Relaxed structures from a DFT study of N on O's site in amorphous In-Ga-Zn oxide (In:Ga:Zn = 3:1:1)

They can include metastable forms and reference structures, such as a clean host or a free molecule. Learned potentials proposed many of the starting structures, and made any amorphous part.

A periodic cell (Ga14In42NO97Zn14, charge -1), relaxed in HSE06:
168
Lattice="12.9744 0 0 0 12.9744 0 0 0 12.9744" pbc="T T T"
Ga 11.959 4.284 0.032
O 8.991 6.632 0.018
O 3.025 7.839 0.112
O 1.616 0.756 0.16
In 1.15 6.918 0.426
In 3.36 1.923 0.475
O 10.091 4.227 0.523
O 4.633 0.337 0.587
O 8.017 1.62 0.584
O 11.908 2.46 0.738
O 5.148 3.189 0.681
In 10.421 11.711 0.817
O 0.299 5.086 1.018
O 12.349 10.655 1.119
In 1.003 12.034 1.138
In 9.918 2.185 1.276
O 5.932 7.44 1.277
Zn 5.068 5.108 1.364
O 2.478 10.673 1.372
In 6.339 9.591 1.459
Zn 8.989 5.411 1.649
O 11.554 7.392 1.553
In 6.951 2.908 1.814
Zn 3.936 7.568 1.821
O 6.994 4.987 1.88
O 10.24 0.277 2.27
O 3.504 5.692 2.296
O 9.584 10.443 2.271
O 6.809 11.577 2.289
O 2.788 2.254 2.426
O 1.112 7.658 2.412
In 5.313 12.895 2.425
In 12.552 9.055 2.504
Zn 12.315 5.826 2.596
O 4.398 9.252 2.712
O 8.847 3.024 2.873
Zn 6.957 6.841 2.943
O 8.967 6.709 3.068
O 0.496 12.834 3.059
O 5.919 1.725 3.19
In 2.525 4.103 3.216
Ga 3.058 10.463 3.155
O 7.13 8.928 3.292
In 8.617 12.011 3.301
O 3.589 12.298 3.406
Zn 11.645 0.436 3.642
In 9.226 8.873 3.669
O 1.288 10.079 3.843
In 2.11 0.906 3.904
O 11.208 4.844 3.862
O 0.882 5.153 3.895
Zn 1.622 6.903 4.124
O 11.352 8.702 4.141
Zn 5.301 8.768 4.427
O 4.195 3.97 4.631
Ga 5.203 2.427 4.696
O 5.986 6.812 4.672
O 8.484 0.521 4.752
In 9.187 2.499 4.841
O 1.445 2.711 4.788
O 11.307 1.971 4.879
In 9.796 5.976 4.858
O 3.301 7.445 4.923
O 8.993 10.662 4.932
Ga 0.405 11.359 4.909
O 11.65 11.934 4.931
In 12.595 3.788 4.999
O 3.819 10.261 5.157
O 3.852 1.332 5.302
Zn 4.21 12.318 5.396
O 8.961 7.804 5.536
In 4.352 5.81 5.592
O 1.7 12.485 5.598
O 8.626 4.426 5.689
O 6.609 2.538 5.867
In 2.219 9.053 5.853
O 6.066 11.98 5.881
O 0.806 7.418 5.991
Zn 7.42 10.569 5.964
In 11.871 8.306 6.09
O 6.214 9.109 6.349
In 7.192 7.276 6.381
O 0.403 10.094 6.361
In 10.28 11.404 6.437
In 2.756 2.781 6.477
O 11.09 6.404 6.495
In 7.392 0.544 6.581
Ga 7.141 4.098 6.718
O 2.676 4.902 6.822
In 11.476 1.504 7.028
O 9.279 1.857 7.048
O 12.367 3.407 7.016
O 5.92 5.516 7.037
In 4.847 10.389 7.262
O 8.397 11.74 7.403
Ga 2.074 12.674 7.417
O 1.572 1.452 7.549
Zn 1.185 6.201 7.474
O 10.942 9.652 7.456
O 3.87 12.258 7.534
O 3.227 9.19 7.657
O 11.531 12.521 7.781
O 4.24 3.122 8.03
O 8.068 6.664 8.175
In 10.131 6.316 8.298
O 6.335 0.84 8.412
In 12.805 10.474 8.364
O 7.28 3.649 8.506
Ga 3.314 4.738 8.644
O 12.772 5.817 8.792
O 2.672 6.596 8.813
O 1.455 11.652 8.816
Ga 5.745 2.56 8.994
O 11.34 1.986 9.149
In 9.218 2.548 9.089
In 12.29 3.861 9.102
Ga 2.483 8.419 9.101
O 5.841 10.738 9.112
O 0.673 8.697 9.206
In 6.567 5.769 9.345
Zn 10.148 9.407 9.299
Zn 1.75 1.873 9.421
O 1.759 3.822 9.428
O 10.212 4.536 9.354
In 7.809 11.857 9.435
In 4.786 12.721 9.488
O 10.751 7.664 9.697
O 9.115 0.431 9.901
O 4.596 5.081 9.936
O 11.547 10.795 10.041
In 11.219 12.943 10.016
O 3.101 0.761 10.1
O 8.519 10.013 10.072
O 0.441 0.636 10.4
In 12.683 7.126 10.376
O 5.856 7.484 10.568
O 3.477 8.751 10.612
Ga 1.952 12.293 10.573
N 5.811 2.45 10.833
In 5.705 9.51 10.819
O 3.675 11.451 10.971
O 6.475 12.57 10.969
O 9.079 2.803 11.14
O 7.562 5.413 11.085
In 3.8 6.738 11.23
Ga 1.641 4.238 11.251
O 12.887 3.535 11.427
In 9.464 4.839 11.469
O 1.714 6.037 11.469
In 7.517 1.423 11.556
Ga 4.976 3.8 11.757
O 11.402 5.899 11.873
Ga 8.805 9.948 11.919
In 12.319 10.172 11.904
O 1.224 11.091 11.883
O 3.052 3.41 12.026
O 0.065 8.219 12.126
In 12.857 1.416 12.24
O 11.592 12.672 12.226
O 10.448 9.151 12.312
Zn 5.092 12.076 12.265
O 5.052 5.563 12.432
In 6.933 6.88 12.448
In 2.95 9.884 12.43
O 7.316 9.038 12.455
O 8.873 11.635 12.505
O 5.061 10.172 12.778
Ga 10.683 7.393 12.917

A periodic cell (Ga14In42O98Zn14), relaxed in r2SCAN:
168
Lattice="12.9744 0 0 0 12.9744 0 0 0 12.9744" pbc="T T T"
Ga 11.904 4.308 0.063
O 2.996 7.935 0.086
O 1.629 0.719 0.184
O 5.213 3.06 0.436
In 3.471 1.764 0.56
O 10.027 4.253 0.603
In 1.257 6.852 0.578
O 8.186 1.579 0.692
In 10.524 11.744 0.75
O 4.74 0.196 0.939
O 11.958 2.527 0.867
O 12.352 10.661 0.943
O 0.222 5.091 1.088
In 0.992 12.016 1.175
Zn 4.786 4.888 1.282
O 5.961 7.452 1.31
O 2.461 10.664 1.341
In 10.008 2.251 1.513
O 11.002 7.196 1.456
In 6.369 9.601 1.468
Zn 9.402 5.846 1.58
In 6.97 2.889 1.786
Zn 4.008 7.555 1.757
O 6.566 4.888 2.037
O 3.164 5.733 1.966
O 7.079 11.606 2.129
O 10.38 0.215 2.3
In 11.82 9.018 2.251
O 9.911 10.268 2.265
O 2.806 2.277 2.444
O 0.534 7.679 2.405
Zn 12.224 5.936 2.601
O 4.395 9.261 2.662
In 5.552 12.776 2.828
O 8.803 2.932 3.046
Zn 6.766 6.587 3.005
In 2.381 4.143 3.14
O 8.73 6.66 3.136
Ga 3.06 10.461 3.08
O 0.547 12.771 3.124
O 5.848 1.816 3.184
In 8.803 11.97 3.287
O 7.027 9.078 3.399
O 3.618 12.222 3.498
Zn 11.71 0.389 3.745
O 11.09 4.856 3.803
In 9.049 8.788 3.777
In 2.174 0.873 3.937
O 0.807 5.205 3.912
O 1.482 10.053 3.988
Zn 1.349 7.051 4.051
O 11.151 8.384 4.122
Zn 5.274 8.823 4.43
O 4.022 4.066 4.609
Ga 5.071 2.525 4.657
O 1.345 2.691 4.726
O 5.877 6.92 4.745
O 3.138 7.391 4.71
O 8.862 0.388 4.867
In 12.523 3.82 4.903
In 9.746 5.977 4.917
O 8.974 10.612 4.907
O 11.693 11.819 4.921
O 11.431 1.935 5.038
In 9.277 2.478 5.003
Ga 0.492 11.326 4.967
O 6.174 12.301 5.099
O 3.78 1.383 5.344
O 4.018 10.116 5.337
Zn 4.207 12.217 5.463
In 4.217 5.885 5.632
O 8.886 7.745 5.648
Zn 7.229 10.698 5.715
O 1.732 12.479 5.728
O 8.634 4.434 5.807
In 2.207 8.98 5.801
O 6.466 2.607 5.853
O 0.671 7.36 5.955
In 11.771 8.352 6.086
In 7.303 0.627 6.436
In 2.594 2.884 6.422
O 0.365 9.993 6.367
In 10.177 11.577 6.391
In 7.113 7.307 6.518
O 11.077 6.395 6.578
O 6.347 9.231 6.583
Ga 7.092 4.107 6.735
O 2.536 5.047 6.909
In 12.181 1.488 7.038
O 12.654 3.716 7.003
O 8.986 1.88 7.063
O 5.859 5.543 7.058
Zn 0.612 5.774 7.083
O 8.197 11.774 7.254
O 4.027 12.129 7.435
O 1.311 1.462 7.483
O 10.839 9.725 7.456
In 4.732 10.165 7.464
O 3.153 8.889 7.647
Ga 2.247 12.726 7.583
O 11.616 12.515 7.743
O 4.056 3.152 7.929
O 6.276 0.832 8.349
O 8.034 6.653 8.318
In 12.754 10.481 8.321
In 10.116 6.335 8.407
O 7.13 3.627 8.546
Ga 3.22 4.796 8.697
Ga 5.578 2.558 8.829
O 12.682 5.819 8.801
O 1.494 11.511 8.797
O 11.381 1.989 8.976
In 9.152 2.46 9.026
In 12.196 3.886 9.225
Ga 2.417 8.406 9.207
O 5.755 10.767 9.245
O 2.951 0.589 9.329
O 2.86 6.598 9.288
Zn 10.122 9.405 9.296
In 7.716 11.817 9.268
Zn 1.679 1.965 9.402
O 10.087 4.478 9.391
In 6.55 5.663 9.415
O 1.696 3.862 9.498
O 0.636 8.754 9.483
In 4.856 12.843 9.659
O 9.183 0.255 9.825
O 10.752 7.688 9.849
O 4.657 4.802 9.924
In 11.31 12.96 9.942
O 11.53 10.811 10.042
O 8.461 10.022 10.065
O 0.503 0.668 10.423
In 12.768 7.006 10.447
Ga 1.913 12.295 10.502
O 5.322 2.195 10.6
O 5.861 7.398 10.644
O 3.554 8.957 10.595
In 5.853 9.453 10.886
O 6.602 12.587 11.043
O 9.074 2.594 11.098
In 3.741 6.804 11.234
O 3.646 11.92 11.217
O 7.295 5.026 11.25
Ga 1.605 4.191 11.354
O 12.831 3.481 11.452
In 9.315 4.664 11.517
Ga 4.855 3.714 11.6
O 1.589 5.994 11.588
In 8.27 0.744 11.779
O 11.352 5.732 11.768
In 12.413 9.999 11.764
O 1.215 11.056 11.799
Ga 8.786 9.999 11.899
O 2.969 3.219 12.025
O 11.379 12.965 12.15
In 12.868 1.458 12.316
O 12.754 8.011 12.32
O 10.42 9.251 12.308
O 4.848 5.507 12.417
In 3.032 10.028 12.404
In 6.835 6.708 12.506
O 7.365 9.03 12.499
O 8.858 11.726 12.531
Zn 5.304 12.178 12.465
Ga 10.701 7.384 12.585
O 8.952 6.59 12.705
O 5.125 10.235 12.758
